Relaxed point defects in Cu2Al3Ga3TeS9 (P1)

Each is one defect in a periodic cell, named by the atoms that it adds and removes. Nearby atoms may have rearranged, and its site needn't be the most stable one. Unless it was free, the lattice is the bulk crystal's, which may come from another functional.

One interstitial Te atom (Al9Cu6Ga9S27Te4, charge -2), loosely relaxed in r2SCAN:
55
Lattice="0.1692 -8.6676 -4.9076 -0.0619 2.2214 -9.8316 11.8604 -0.0092 0.0013" pbc="T T T"
S 4.25 -5.307 -13.743
S 7.707 -6.517 -13.342
Ga 2.556 -4.282 -12.682
S 2.888 -1.984 -12.202
S 6.284 -3.27 -11.807
Ga 9.046 -6.373 -11.562
S 9.776 -4.235 -11.227
Al 1.019 -0.757 -11.067
S 1.895 -5.532 -10.935
Al 4.746 -2.027 -10.763
S 5.399 0.073 -10.37
S 5.345 -6.447 -10.346
Cu 7.952 -3.278 -10.259
S 8.673 -1.14 -9.825
S 8.366 -7.59 -9.611
Te 0.546 -2.833 -9.478
Cu 3.594 -5.329 -9.438
Cu 3.687 1.138 -9.299
Te 11.639 0.762 -8.982
S 4.289 -3.223 -8.921
Al 6.962 0.017 -8.788
Ga 10.618 -7.67 -8.688
Al 6.764 -6.426 -8.616
S 7.547 -4.343 -8.269
Ga 10.521 -1.387 -8.325
Ga 2.542 -2.269 -7.873
S 11.148 -5.502 -7.821
S 3.123 -6.383 -7.377
S 3.059 -0.008 -7.412
S 6.419 -1.119 -6.961
Ga 9.31 -4.365 -6.872
S 6.376 -7.571 -6.749
Al 1.105 1.065 -6.654
Al 1.22 -5.336 -6.584
S 9.914 -2.252 -6.338
S 10.721 1.162 -6.122
S 1.903 -3.329 -5.961
Al 4.844 0.053 -5.905
Al 4.82 -6.363 -5.732
Cu 8.317 -7.679 -5.496
S 5.407 -4.257 -5.376
Cu 8.083 -1.19 -5.386
S 8.778 -5.461 -4.825
Te 0.563 -6.672 -4.469
Cu 3.618 -3.229 -4.389
Te 0.826 -0.407 -4.419
S 4.501 -1.128 -4.048
Al 6.969 -4.356 -3.792
S 7.634 -2.266 -3.42
Ga 10.517 -5.409 -3.255
Ga 2.862 -0.039 -3.001
S 11.198 -3.237 -2.799
Ga 9.324 -2.133 -1.957
S 9.885 0.036 -1.71
S 2.177 -1.009 -1.116

One interstitial Ga atom (Al9Cu6Ga10S27Te3, charge +3), loosely relaxed in r2SCAN:
55
Lattice="0.1692 -8.6676 -4.9076 -0.0619 2.2214 -9.8316 11.8604 -0.0092 0.0013" pbc="T T T"
S 4.257 -5.33 -13.776
S 7.587 -6.464 -13.204
Ga 2.508 -4.349 -12.764
Ga 9.338 -6.427 -11.807
S 6.326 -3.268 -11.833
Al 1.094 -0.913 -11.443
S 9.911 -4.319 -11.222
S 1.839 -5.378 -10.848
Ga 4.789 -1.977 -10.83
S 5.412 -6.436 -10.387
Cu 8.092 -3.215 -10.407
S 5.248 0.135 -10.32
S 8.778 -7.541 -9.753
S 8.663 -1.047 -9.788
Cu 3.616 -5.459 -9.397
Te 0.404 -2.429 -9.442
Cu 3.461 1.201 -9.403
Al 6.918 -6.559 -8.76
S 4.166 -3.239 -8.847
Al 6.902 0.119 -8.843
S 7.593 -4.32 -8.359
Ga 10.524 -7.617 -8.193
Ga 10.421 -1.064 -8.237
S 11.131 -5.397 -7.849
Ga 2.352 -2.151 -7.78
S 11.02 1.13 -7.849
S 2.996 -6.447 -7.387
Al 5.873 -3.216 -7.351
S 2.88 0.099 -7.388
S 6.336 -1.049 -6.865
S 6.441 -7.572 -6.848
Ga 9.389 -4.276 -6.795
Al 1.163 -5.32 -6.511
Al 1.038 1.245 -6.514
S 9.86 -2.141 -6.332
Al 4.761 -6.514 -5.859
S 1.754 -3.26 -5.918
Al 4.578 0.127 -5.781
Cu 8.192 -7.673 -5.359
S 5.316 -4.272 -5.412
Cu 8.105 -1.11 -5.319
S 8.743 -5.431 -4.849
Te 0.498 -6.794 -4.489
Cu 3.496 -3.161 -4.453
Te 0.359 -0.25 -4.512
S 4.172 -1.051 -3.944
Al 7.031 -4.284 -3.782
S 7.52 -2.16 -3.388
Ga 10.518 -5.45 -3.282
S 11.125 -3.251 -2.934
Ga 2.401 -0.088 -2.919
S 2.983 -4.275 -2.473
Ga 9.288 -2.12 -1.988
S 9.839 -0.022 -1.388
S 1.733 -1.09 -1.004

One interstitial Ga atom (Al9Cu6Ga10S27Te3, charge +1), loosely relaxed in r2SCAN:
55
Lattice="0.1692 -8.6676 -4.9076 -0.0619 2.2214 -9.8316 11.8604 -0.0092 0.0013" pbc="T T T"
S 4.521 -5.661 -14.181
S 7.685 -6.458 -13.235
Ga 4.876 -4.881 -12.122
Ga 2.566 -4.227 -12.126
Ga 9.432 -6.419 -11.822
S 6.393 -3.148 -11.747
Al 1.082 -0.81 -11.364
S 9.946 -4.303 -11.239
Al 4.667 -1.964 -10.694
S 1.526 -5.494 -10.501
S 5.383 0.075 -10.376
S 5.337 -6.392 -10.307
Cu 8.192 -3.237 -10.27
S 8.884 -7.534 -9.796
S 8.683 -1.017 -9.763
Cu 3.475 0.897 -9.472
Te 0.428 -2.375 -9.392
Cu 3.481 -5.374 -9.284
S 4.188 -3.205 -8.888
Al 7.144 -6.364 -8.81
Al 6.878 0.081 -8.722
S 7.653 -4.263 -8.31
Ga 10.623 -7.588 -8.192
Ga 10.415 -1.076 -8.205
S 11.082 1.106 -7.856
Ga 2.477 -2.21 -7.81
S 11.252 -5.418 -7.682
S 2.901 0.108 -7.375
S 3.103 -6.443 -7.298
S 6.621 -7.55 -7.027
S 6.334 -1.033 -6.856
Ga 9.373 -4.275 -6.845
Al 1.043 1.172 -6.45
Al 1.308 -5.328 -6.375
S 9.906 -2.147 -6.302
Al 5.04 -6.432 -5.933
S 1.84 -3.233 -5.899
Al 4.689 0.067 -5.847
Cu 8.262 -7.628 -5.399
S 5.399 -4.308 -5.358
Cu 8.092 -1.092 -5.369
S 8.846 -5.413 -4.82
Cu 3.621 -3.168 -4.456
Te 0.414 -0.338 -4.448
Te 0.785 -6.73 -4.26
Al 7.048 -4.271 -3.882
S 4.228 -1.012 -3.945
S 7.584 -2.164 -3.396
Ga 10.631 -5.449 -3.276
S 11.142 -3.228 -2.878
Ga 2.49 -0.042 -2.886
S 2.974 -4.062 -2.395
Ga 9.305 -2.088 -1.957
S 9.925 0.005 -1.382
S 1.726 -0.989 -0.962

One interstitial Ga atom (Al9Cu6Ga10S27Te3, charge +2, atomic moments summing to 0.7 μB), relaxed in r2SCAN:
55
Lattice="0.1692 -8.6676 -4.9076 -0.0619 2.2214 -9.8316 11.8604 -0.0092 0.0013" pbc="T T T"
S 4.06 -5.332 -13.925
S 7.814 -6.529 -13.269
Ga 2.413 -4.272 -12.709
Ga 5.88 -5.39 -12.23
Ga 9.489 -6.421 -11.69
S 6.434 -3.05 -11.725
Al 1.103 -0.905 -11.409
S 9.948 -4.277 -11.218
S 1.858 -5.385 -10.83
Al 4.688 -1.966 -10.67
S 5.317 0.139 -10.309
Cu 8.181 -3.257 -10.213
S 5.37 -6.514 -10.087
S 8.84 -7.554 -9.721
S 8.709 -1.026 -9.737
Te 0.452 -2.391 -9.392
Cu 3.466 1.069 -9.384
Cu 3.57 -5.289 -9.329
S 4.252 -3.173 -8.846
Al 6.871 -0.009 -8.718
Al 7.101 -6.458 -8.603
S 7.608 -4.315 -8.277
Ga 10.611 -7.587 -8.183
Ga 10.455 -1.077 -8.183
S 11.188 -5.38 -7.818
Ga 2.504 -2.204 -7.804
S 11.096 1.125 -7.809
S 3.028 -6.403 -7.368
S 2.951 0.09 -7.339
Ga 9.352 -4.239 -6.866
S 6.458 -7.598 -6.796
S 6.361 -1.043 -6.817
Al 1.213 -5.267 -6.499
Al 1.123 1.214 -6.488
S 9.931 -2.143 -6.282
Al 4.859 -6.331 -5.89
S 1.796 -3.22 -5.907
Al 4.705 0.001 -5.763
Cu 8.257 -7.564 -5.399
S 5.368 -4.239 -5.379
Cu 8.123 -1.105 -5.348
S 8.771 -5.37 -4.832
Te 0.486 -6.759 -4.495
Cu 3.563 -3.197 -4.452
Te 0.427 -0.252 -4.475
Al 6.998 -4.202 -3.875
S 4.204 -1.079 -3.883
S 7.564 -2.112 -3.372
Ga 10.516 -5.403 -3.291
S 11.141 -3.219 -2.897
Ga 2.474 -0.049 -2.889
S 3.011 -4.255 -2.434
Ga 9.294 -2.094 -1.949
S 9.89 0.011 -1.38
S 1.753 -1.079 -0.993

One interstitial Al atom (Al10Cu6Ga9S27Te3, charge +3), loosely relaxed in r2SCAN:
55
Lattice="0.1692 -8.6676 -4.9076 -0.0619 2.2214 -9.8316 11.8604 -0.0092 0.0013" pbc="T T T"
S 4.292 -5.401 -13.723
S 7.651 -6.509 -13.168
Ga 2.524 -4.435 -12.693
S 2.947 -2.125 -12.27
Ga 9.415 -6.461 -11.765
S 6.403 -3.256 -11.726
Al 1.114 -1.004 -11.386
S 9.968 -4.363 -11.168
S 1.851 -5.446 -10.786
Al 4.714 -2.206 -10.743
S 5.425 -6.478 -10.266
S 5.265 0.034 -10.284
Cu 8.148 -3.355 -10.229
S 8.699 -1.112 -9.724
Cu 3.638 -5.384 -9.353
Te 0.46 -2.48 -9.366
Cu 3.457 1.157 -9.328
Al 7.082 -6.457 -8.802
S 4.272 -3.243 -8.829
Al 6.982 0.037 -8.658
Ga 10.609 -7.631 -8.187
S 7.602 -4.375 -8.247
Ga 10.481 -1.133 -8.165
S 11.205 -5.439 -7.799
Ga 2.528 -2.261 -7.809
S 11.077 1.068 -7.809
S 3.062 -6.476 -7.342
S 2.949 0.035 -7.332
S 6.323 -1.153 -6.879
S 6.521 -7.624 -6.816
Ga 9.354 -4.324 -6.849
Al 1.221 -5.329 -6.463
Al 1.109 1.178 -6.489
S 9.916 -2.211 -6.273
S 1.85 -3.284 -5.895
Al 4.787 0.098 -5.87
Al 4.762 -6.45 -5.732
S 5.43 -4.346 -5.434
Cu 8.093 -1.114 -5.438
Cu 8.291 -7.693 -5.274
S 8.79 -5.452 -4.803
S 8.685 1.052 -4.83
Te 0.545 -6.822 -4.456
Te 0.417 -0.333 -4.484
Cu 3.633 -3.367 -4.448
S 4.194 -1.138 -3.913
Al 6.935 -4.462 -3.806
S 7.603 -2.222 -3.403
Ga 10.534 -5.522 -3.241
S 11.141 -3.302 -2.888
Ga 2.368 -0.057 -2.825
Al 5.885 -1.124 -2.391
Ga 9.395 -2.177 -1.839
S 9.881 -0.046 -1.377
S 1.777 -1.168 -0.963

One interstitial Al atom (Al10Cu6Ga9S27Te3, charge +2, atomic moments summing to 0.7 μB), loosely relaxed in r2SCAN:
55
Lattice="0.1692 -8.6676 -4.9076 -0.0619 2.2214 -9.8316 11.8604 -0.0092 0.0013" pbc="T T T"
S 4.304 -5.423 -13.733
S 7.643 -6.493 -13.16
Ga 2.528 -4.443 -12.731
S 3.028 -2.164 -12.254
Ga 9.411 -6.432 -11.769
S 6.451 -3.241 -11.732
Al 1.184 -1.053 -11.428
S 9.981 -4.334 -11.186
S 1.861 -5.431 -10.804
Al 4.773 -2.216 -10.723
S 5.286 0.031 -10.282
S 5.416 -6.471 -10.249
Cu 8.174 -3.332 -10.197
S 8.677 -1.135 -9.576
Te 0.445 -2.432 -9.355
Cu 3.625 -5.383 -9.343
Cu 3.466 1.13 -9.325
Al 7.078 -6.464 -8.786
S 4.278 -3.249 -8.817
Al 6.994 0.036 -8.617
Ga 10.57 -7.599 -8.16
S 7.613 -4.388 -8.233
Ga 10.43 -1.136 -8.097
S 11.203 -5.403 -7.798
Ga 2.52 -2.263 -7.818
S 11.069 1.07 -7.785
S 3.045 -6.477 -7.338
S 2.929 0.041 -7.32
S 6.26 -1.14 -6.868
S 6.507 -7.642 -6.814
Ga 9.351 -4.316 -6.813
Al 1.208 -5.325 -6.451
Al 1.096 1.192 -6.475
S 9.917 -2.22 -6.192
S 1.855 -3.28 -5.894
Al 4.75 0.108 -5.843
Al 4.759 -6.47 -5.742
Cu 8.061 -1.083 -5.481
S 5.41 -4.371 -5.443
Cu 8.297 -7.683 -5.274
S 8.798 -5.435 -4.78
S 8.672 1.074 -4.843
Te 0.552 -6.893 -4.495
Te 0.379 -0.298 -4.471
Cu 3.626 -3.374 -4.445
S 4.118 -1.118 -3.907
Al 6.929 -4.406 -3.814
S 7.46 -2.171 -3.519
Ga 10.604 -5.498 -3.259
S 11.42 -3.371 -3.071
Ga 2.315 -0.055 -2.81
Al 5.84 -1.136 -2.417
Ga 9.447 -2.286 -1.931
S 9.856 -0.037 -1.405
S 1.789 -1.209 -0.96

S in place of one Cu atom (Al9Cu5Ga9S28Te3, charge +1), loosely relaxed in r2SCAN:
54
Lattice="0.1692 -8.6676 -4.9076 -0.0619 2.2214 -9.8316 11.8604 -0.0092 0.0013" pbc="T T T"
S 4.231 -5.363 -13.77
S 7.637 -6.428 -13.133
Ga 2.582 -4.331 -12.667
S 6.181 -3.191 -11.954
Ga 9.384 -6.634 -11.779
Al 1.148 -0.903 -11.398
S 10.069 -4.51 -11.118
S 1.869 -5.415 -10.794
Al 4.765 -1.98 -10.727
S 8.146 -4.056 -10.285
S 5.309 0.13 -10.291
S 5.445 -6.454 -10.225
S 8.681 -0.905 -9.693
Te 0.488 -2.402 -9.392
Cu 3.493 1.139 -9.359
Cu 3.648 -5.366 -9.323
S 4.268 -3.196 -8.896
Al 7.002 -6.652 -8.657
Al 6.859 0.115 -8.681
Ga 10.62 -7.619 -8.159
S 7.776 -4.526 -8.201
Ga 10.448 -1.095 -8.249
S 11.264 -5.414 -7.756
Ga 2.573 -2.215 -7.802
S 11.115 1.075 -7.81
S 3.085 -6.438 -7.316
S 2.96 0.076 -7.337
S 6.358 -1.058 -6.837
S 6.484 -7.635 -6.738
Ga 9.535 -4.283 -6.693
Al 1.145 1.191 -6.476
Al 1.293 -5.313 -6.433
S 9.958 -2.134 -6.298
S 1.841 -3.242 -5.907
Al 4.883 -6.406 -5.755
Al 4.757 0.086 -5.771
S 5.437 -4.25 -5.519
Cu 8.114 -1.153 -5.371
Cu 8.254 -7.637 -5.28
S 8.792 -5.401 -4.752
S 8.694 1.036 -4.79
Cu 3.65 -3.236 -4.484
Te 0.529 -6.752 -4.378
Te 0.453 -0.264 -4.446
S 4.222 -1.08 -3.928
Al 6.917 -4.207 -3.844
S 7.587 -2.133 -3.378
Ga 10.541 -5.371 -3.223
Ga 2.525 -0.063 -2.874
S 11.121 -3.213 -2.815
S 3.016 -4.246 -2.453
Ga 9.244 -2.068 -1.87
S 9.897 0.025 -1.342
S 1.776 -1.072 -0.979

S in place of one Ga atom (Al9Cu6Ga8S28Te3, charge +1), relaxed in r2SCAN:
54
Lattice="0.1692 -8.6676 -4.9076 -0.0619 2.2214 -9.8316 11.8604 -0.0092 0.0013" pbc="T T T"
S 4.329 -5.39 -13.754
S 7.697 -6.545 -13.215
Ga 2.588 -4.423 -12.724
S 3.071 -2.161 -12.223
Ga 9.412 -6.41 -11.792
S 6.486 -3.191 -11.696
Al 1.213 -1.044 -11.442
S 10.011 -4.336 -11.192
S 1.887 -5.423 -10.806
Al 4.825 -2.089 -10.661
S 5.451 -6.431 -10.307
S 5.361 0.045 -10.27
Cu 8.209 -3.297 -10.167
S 8.812 -7.525 -9.764
S 8.677 -1.181 -9.498
Cu 3.558 1.113 -9.36
Cu 3.668 -5.386 -9.344
Te 0.457 -2.408 -9.341
S 4.265 -3.243 -8.819
Al 6.99 -6.445 -8.692
Al 6.908 -0.036 -8.636
Ga 10.591 -7.523 -8.302
S 7.64 -4.352 -8.234
Ga 10.436 -1.125 -8.085
Ga 2.534 -2.238 -7.799
S 11.192 -5.396 -7.725
S 11.086 1.075 -7.746
S 3.085 -6.432 -7.311
S 2.943 0.067 -7.333
S 6.446 -7.574 -6.833
Ga 9.328 -4.294 -6.764
S 6.274 -1.115 -6.77
Al 1.125 1.186 -6.456
Al 1.259 -5.324 -6.427
S 9.967 -2.216 -6.146
S 1.871 -3.268 -5.889
Al 4.876 -6.4 -5.745
Al 4.705 0.107 -5.749
Cu 8.115 -1.09 -5.438
Cu 8.142 -7.59 -5.294
S 5.444 -4.271 -5.327
S 8.835 -5.399 -4.725
Te 0.575 -6.939 -4.505
Cu 3.619 -3.259 -4.388
Te 0.436 -0.269 -4.404
S 4.158 -1.068 -3.919
Al 6.994 -4.318 -3.739
S 7.386 -1.937 -3.446
Ga 10.709 -5.469 -3.233
S 11.54 -3.412 -3.124
Ga 2.5 -0.067 -2.799
S 9.046 -1.908 -2.248
S 9.572 -0.064 -1.567
S 1.823 -1.199 -0.965

S in place of one Al atom (Al8Cu6Ga9S28Te3, charge +1), loosely relaxed in r2SCAN:
54
Lattice="0.1692 -8.6676 -4.9076 -0.0619 2.2214 -9.8316 11.8604 -0.0092 0.0013" pbc="T T T"
S 4.301 -5.352 -13.737
S 7.663 -6.534 -13.186
Ga 2.575 -4.372 -12.659
S 3.193 -2.174 -12.307
S 6.484 -3.273 -11.767
Ga 9.344 -6.46 -11.716
S 1.28 -0.482 -11.266
S 9.986 -4.372 -11.178
S 1.858 -5.443 -10.775
Al 4.875 -2.132 -10.729
S 5.447 -6.474 -10.267
S 5.337 0.023 -10.293
Cu 8.187 -3.32 -10.246
S 8.66 -1.071 -9.732
Te 0.535 -2.184 -9.556
Cu 3.653 -5.414 -9.338
Cu 3.714 1.139 -9.187
S 4.276 -3.261 -8.873
Al 7.009 -6.492 -8.668
Al 6.88 0.014 -8.659
S 7.627 -4.372 -8.285
Ga 10.554 -7.619 -8.154
Ga 10.396 -1.056 -8.216
S 11.211 -5.396 -7.81
Ga 2.605 -2.224 -7.832
S 11.078 1.09 -7.731
S 3.071 -6.416 -7.31
S 2.958 0.048 -7.268
S 6.447 -7.649 -6.831
Ga 9.322 -4.312 -6.835
S 6.34 -1.127 -6.808
Al 1.215 -5.309 -6.463
Al 1.107 1.156 -6.408
S 9.96 -2.193 -6.327
S 1.826 -3.238 -5.962
Al 4.902 -6.436 -5.773
Al 4.787 0.054 -5.715
Cu 8.2 -7.72 -5.353
S 5.407 -4.299 -5.425
Cu 8.125 -1.186 -5.363
S 8.721 -5.502 -4.868
S 8.652 1.057 -4.796
Te 0.546 -6.718 -4.411
Cu 3.611 -3.328 -4.437
Te 0.423 -0.331 -4.362
S 4.175 -1.119 -3.884
Al 6.967 -4.334 -3.812
S 7.462 -2.185 -3.419
Ga 10.408 -5.474 -3.264
S 10.888 -3.323 -2.966
Ga 2.528 0.013 -2.888
Ga 9.197 -2.183 -2
S 9.856 -0.084 -1.378
S 1.967 -0.945 -0.702

Te in place of one Cu atom (Al9Cu5Ga9S27Te4, charge +3), loosely relaxed in r2SCAN:
54
Lattice="0.1692 -8.6676 -4.9076 -0.0619 2.2214 -9.8316 11.8604 -0.0092 0.0013" pbc="T T T"
S 4.288 -5.379 -13.732
S 7.652 -6.437 -13.158
Ga 2.571 -4.367 -12.706
S 6.185 -3.318 -11.918
Ga 9.369 -6.643 -11.761
Al 1.167 -0.896 -11.381
S 10.112 -4.465 -11.263
S 1.867 -5.382 -10.801
Al 4.645 -1.994 -10.682
S 5.463 -6.452 -10.272
S 5.342 0.077 -10.328
Te 8.056 -3.44 -10.228
S 8.777 -0.728 -9.628
Cu 3.658 -5.384 -9.364
Te 0.505 -2.41 -9.377
Cu 3.552 1.122 -9.362
S 4.273 -3.225 -8.866
Al 6.951 -6.694 -8.65
Al 6.782 0.129 -8.629
Ga 10.635 -7.61 -8.18
Ga 10.563 -1.096 -8.12
S 7.5 -4.533 -7.98
S 11.22 -5.397 -7.805
Ga 2.573 -2.212 -7.774
S 11.124 1.104 -7.771
S 3.097 -6.441 -7.34
S 2.963 0.076 -7.341
S 6.342 -1.091 -6.826
S 6.461 -7.696 -6.741
Ga 9.471 -4.329 -6.726
Al 1.285 -5.305 -6.49
Al 1.165 1.209 -6.448
S 9.9 -2.183 -6.268
S 1.842 -3.249 -5.898
Al 4.863 -6.46 -5.763
Al 4.738 0.076 -5.777
S 5.402 -4.299 -5.415
Cu 8.242 -7.687 -5.327
Cu 8.077 -1.158 -5.333
S 8.812 -5.463 -4.767
S 8.67 1.053 -4.78
Te 0.581 -6.812 -4.475
Cu 3.636 -3.188 -4.475
Te 0.453 -0.28 -4.458
Al 7.012 -4.26 -3.891
S 4.243 -1.062 -3.913
Ga 10.643 -5.394 -3.349
S 7.561 -2.184 -3.341
S 11.175 -3.233 -2.859
Ga 2.52 -0.066 -2.88
S 3.022 -4.273 -2.461
Ga 9.333 -2.052 -1.992
S 9.914 0.015 -1.367
S 1.816 -1.074 -0.968

Te in place of one Cu atom (Al9Cu5Ga9S27Te4, charge +1), loosely relaxed in r2SCAN:
54
Lattice="0.1692 -8.6676 -4.9076 -0.0619 2.2214 -9.8316 11.8604 -0.0092 0.0013" pbc="T T T"
S 4.234 -5.392 -13.777
S 7.648 -6.397 -13.131
Ga 2.576 -4.345 -12.701
S 6.066 -3.215 -11.977
Ga 9.435 -6.595 -11.814
Al 1.126 -0.904 -11.392
S 10.331 -4.544 -11.275
S 1.893 -5.41 -10.814
Al 4.693 -1.953 -10.689
Te 8.015 -3.988 -10.386
S 5.326 0.127 -10.284
S 5.442 -6.48 -10.197
S 8.727 -0.787 -9.642
Te 0.488 -2.413 -9.388
Cu 3.493 1.115 -9.363
Cu 3.651 -5.363 -9.34
S 4.265 -3.198 -8.878
Al 6.863 0.146 -8.652
Al 7.008 -6.63 -8.617
Ga 10.617 -7.602 -8.174
Ga 10.48 -1.103 -8.204
S 7.574 -4.514 -7.94
S 11.223 -5.391 -7.773
Ga 2.559 -2.206 -7.798
S 11.16 1.056 -7.82
S 3.098 -6.438 -7.341
S 2.975 0.068 -7.333
S 6.37 -1.056 -6.825
S 6.467 -7.697 -6.738
Ga 9.473 -4.292 -6.69
Al 1.297 -5.299 -6.496
Al 1.164 1.194 -6.477
S 9.946 -2.148 -6.274
S 1.839 -3.243 -5.912
Al 4.885 -6.444 -5.763
Al 4.76 0.068 -5.755
S 5.388 -4.283 -5.444
Cu 8.247 -7.645 -5.297
Cu 8.118 -1.132 -5.337
S 8.701 1.076 -4.8
S 8.803 -5.419 -4.722
Te 0.59 -6.764 -4.483
Cu 3.611 -3.238 -4.451
Te 0.451 -0.251 -4.45
Al 6.948 -4.216 -3.855
S 4.218 -1.097 -3.918
S 7.587 -2.149 -3.353
Ga 10.632 -5.4 -3.297
Ga 2.522 -0.062 -2.882
S 11.133 -3.222 -2.833
S 2.99 -4.255 -2.435
Ga 9.274 -2.065 -1.872
S 9.902 0.036 -1.36
S 1.784 -1.08 -0.986

Te in place of one Cu atom (Al9Cu5Ga9S27Te4, charge +2, atomic moments summing to 0.7 μB), loosely relaxed in r2SCAN:
54
Lattice="0.1692 -8.6676 -4.9076 -0.0619 2.2214 -9.8316 11.8604 -0.0092 0.0013" pbc="T T T"
S 4.255 -5.368 -13.742
S 7.698 -6.46 -13.129
Ga 2.566 -4.331 -12.685
S 6.043 -3.183 -12.017
Ga 9.483 -6.625 -11.799
Al 1.129 -0.886 -11.385
S 10.234 -4.482 -11.259
S 1.881 -5.404 -10.801
Al 4.65 -1.933 -10.691
Te 7.864 -4.056 -10.449
S 5.342 0.128 -10.294
S 5.453 -6.457 -10.157
S 8.869 -7.583 -9.684
S 8.718 -0.934 -9.686
Te 0.506 -2.408 -9.387
Cu 3.521 1.142 -9.364
Cu 3.647 -5.356 -9.332
S 4.272 -3.188 -8.88
Al 6.881 0.083 -8.664
Al 7.009 -6.655 -8.567
Ga 10.626 -7.62 -8.155
Ga 10.484 -1.137 -8.204
S 7.561 -4.501 -7.957
S 11.231 -5.404 -7.784
Ga 2.565 -2.199 -7.788
S 11.163 1.04 -7.833
S 3.097 -6.429 -7.328
S 2.985 0.082 -7.335
S 6.372 -1.068 -6.817
S 6.47 -7.696 -6.69
Ga 9.489 -4.297 -6.719
Al 1.29 -5.289 -6.483
Al 1.168 1.194 -6.469
S 9.946 -2.157 -6.268
S 1.833 -3.227 -5.907
Al 4.768 0.078 -5.771
Al 4.874 -6.423 -5.748
S 5.382 -4.261 -5.458
Cu 8.261 -7.659 -5.278
Cu 8.123 -1.122 -5.339
S 8.803 -5.419 -4.745
Te 0.583 -6.774 -4.465
Cu 3.618 -3.19 -4.465
Te 0.457 -0.262 -4.449
Al 6.968 -4.186 -3.906
S 4.241 -1.063 -3.914
S 7.58 -2.13 -3.354
Ga 10.63 -5.379 -3.312
S 11.149 -3.208 -2.852
Ga 2.525 -0.054 -2.883
S 2.984 -4.236 -2.453
Ga 9.283 -2.092 -1.894
S 9.906 0.004 -1.342
S 1.803 -1.063 -0.976

Te in place of one Ga atom (Al9Cu6Ga8S27Te4, charge +1), relaxed in r2SCAN:
54
Lattice="0.1692 -8.6676 -4.9076 -0.0619 2.2214 -9.8316 11.8604 -0.0092 0.0013" pbc="T T T"
S 4.352 -5.567 -13.935
S 7.686 -6.499 -13.181
Te 3.008 -4.365 -12.274
S 6.314 -3.21 -11.751
Ga 9.385 -6.464 -11.74
Al 1.093 -0.821 -11.371
S 9.938 -4.347 -11.172
Al 4.786 -1.92 -10.719
S 1.63 -5.702 -10.579
S 5.44 -6.422 -10.309
Cu 8.094 -3.316 -10.278
S 5.373 0.154 -10.281
S 8.649 -1.088 -9.74
Cu 3.593 -5.421 -9.402
Te 0.455 -2.416 -9.42
Cu 3.461 0.996 -9.429
S 4.195 -3.22 -8.964
Al 7.027 -6.468 -8.708
Al 6.897 0.056 -8.652
S 7.639 -4.36 -8.278
Ga 10.59 -7.641 -8.168
Ga 10.394 -1.158 -8.218
Ga 2.52 -2.245 -7.841
S 11.037 1.03 -7.826
S 11.232 -5.465 -7.674
S 2.928 0.03 -7.355
S 3.093 -6.425 -7.321
S 6.529 -7.607 -6.843
Ga 9.331 -4.314 -6.812
S 6.337 -1.104 -6.825
Al 1.02 0.963 -6.487
Al 1.291 -5.32 -6.412
S 9.918 -2.198 -6.292
S 1.85 -3.24 -5.922
Al 4.947 -6.411 -5.843
Al 4.763 0.109 -5.802
S 5.417 -4.299 -5.361
Cu 8.252 -7.653 -5.323
Cu 8.105 -1.148 -5.347
S 8.817 -5.443 -4.776
S 8.671 1.073 -4.809
Cu 3.658 -3.101 -4.529
Te 0.4 -0.404 -4.399
Te 0.719 -6.742 -4.27
S 4.25 -0.987 -3.926
Al 6.995 -4.314 -3.773
S 7.585 -2.192 -3.369
Ga 10.552 -5.458 -3.207
Ga 2.498 -0.048 -2.884
S 11.125 -3.257 -2.839
S 3.073 -3.868 -2.451
Ga 9.269 -2.122 -1.898
S 9.907 -0.02 -1.336
S 1.715 -0.987 -0.953

Te in place of one Al atom (Al8Cu6Ga9S27Te4, charge +1), loosely relaxed in r2SCAN:
54
Lattice="0.1692 -8.6676 -4.9076 -0.0619 2.2214 -9.8316 11.8604 -0.0092 0.0013" pbc="T T T"
S 4.33 -5.42 -13.779
S 7.674 -6.508 -13.162
Ga 2.652 -4.446 -12.672
S 3.383 -2.267 -12.255
Ga 9.37 -6.461 -11.713
S 6.549 -3.292 -11.748
S 10.017 -4.372 -11.166
S 1.889 -5.455 -10.794
Al 5.017 -2.148 -10.613
S 5.459 -6.465 -10.271
Cu 8.231 -3.317 -10.205
S 5.371 0.023 -10.25
S 8.643 -1.067 -9.681
Te 0.486 -2.349 -9.478
Cu 3.671 -5.409 -9.345
Cu 3.599 1.102 -9.315
S 4.301 -3.279 -8.817
Al 7.016 -6.485 -8.667
Al 6.877 0.04 -8.599
S 7.638 -4.366 -8.27
Ga 10.42 -1.063 -8.203
Ga 10.547 -7.611 -8.143
S 11.216 -5.401 -7.78
Ga 2.608 -2.202 -7.844
S 11.089 1.097 -7.764
S 3.081 -6.389 -7.309
S 2.96 0.061 -7.308
S 6.456 -7.637 -6.83
Ga 9.334 -4.295 -6.826
S 6.334 -1.123 -6.775
Al 1.238 -5.287 -6.462
Al 1.118 1.158 -6.456
S 9.95 -2.177 -6.303
S 1.843 -3.219 -5.95
Al 4.91 -6.429 -5.775
Al 4.769 0.071 -5.726
S 5.405 -4.294 -5.397
Cu 8.19 -7.689 -5.328
Cu 8.126 -1.167 -5.339
S 8.723 -5.465 -4.847
S 8.659 1.065 -4.791
Te 0.579 -6.648 -4.367
Cu 3.596 -3.278 -4.405
Te 0.422 -0.265 -4.387
S 4.154 -1.089 -3.894
Al 6.961 -4.315 -3.783
S 7.383 -2.147 -3.404
Ga 10.39 -5.472 -3.245
S 10.672 -3.234 -2.949
Ga 2.517 0.043 -2.868
Te 1.288 -3.061 -2.02
Ga 9.009 -2.078 -1.877
S 9.852 -0.04 -1.339
S 1.891 -1.002 -0.868
